Relaxed crystal structures

BaCaSi2N4 (P21), relaxed in r2SCAN:
{"group": "P2_1", "cell": {"a": 5.992, "b": 7.356, "c": 5.562, "beta": 112.32}, "sites": [["Ba", "2a", 0.6604, 0.064, 0.0848], ["Ca", "2a", 0.331, 0.9521, 0.4469], ["Si", "2a", 0.0926, 0.1296, 0.8064], ["Si", "2a", 0.8887, 0.8469, 0.6789], ["N", "2a", 0.8038, 0.406, 0.1935], ["N", "2a", 0.2193, 0.5757, 0.3428], ["N", "2a", 0.1955, 0.2044, 0.1248], ["N", "2a", 0.7865, 0.7523, 0.3762]]}

Ba2Mg3Si2N6 (C2/m), no spin, relaxed in r2SCAN:
{"group": "C2/m", "cell": {"a": 5.902, "b": 10.037, "c": 6.534, "beta": 103.96}, "sites": [["Ba", "4g", 0, 0.313, 0], ["Mg", "4h", 0, 0.2183, 0.5], ["Mg", "2d", 0, 0.5, 0.5], ["Si", "4i", 0.1231, 0, 0.1861], ["N", "8j", 0.2453, 0.1396, 0.3328], ["N", "4i", 0.8219, 0, 0.0773]]}

LiBa4B3N6 (R3m), relaxed in r2SCAN:
{"group": "R3m", "cell": {"a": 11.108, "c": 6.914}, "sites": [["Li", "3a", 0, 0, 0], ["Ba", "3a", 0, 0, 0.4223], ["Ba", "9b", 0.1641, 0.8359, 0.7241], ["B", "9b", 0.1567, 0.8433, 0.2118], ["N", "9b", 0.0995, 0.9005, 0.0998], ["N", "9b", 0.2136, 0.7864, 0.3241]]}
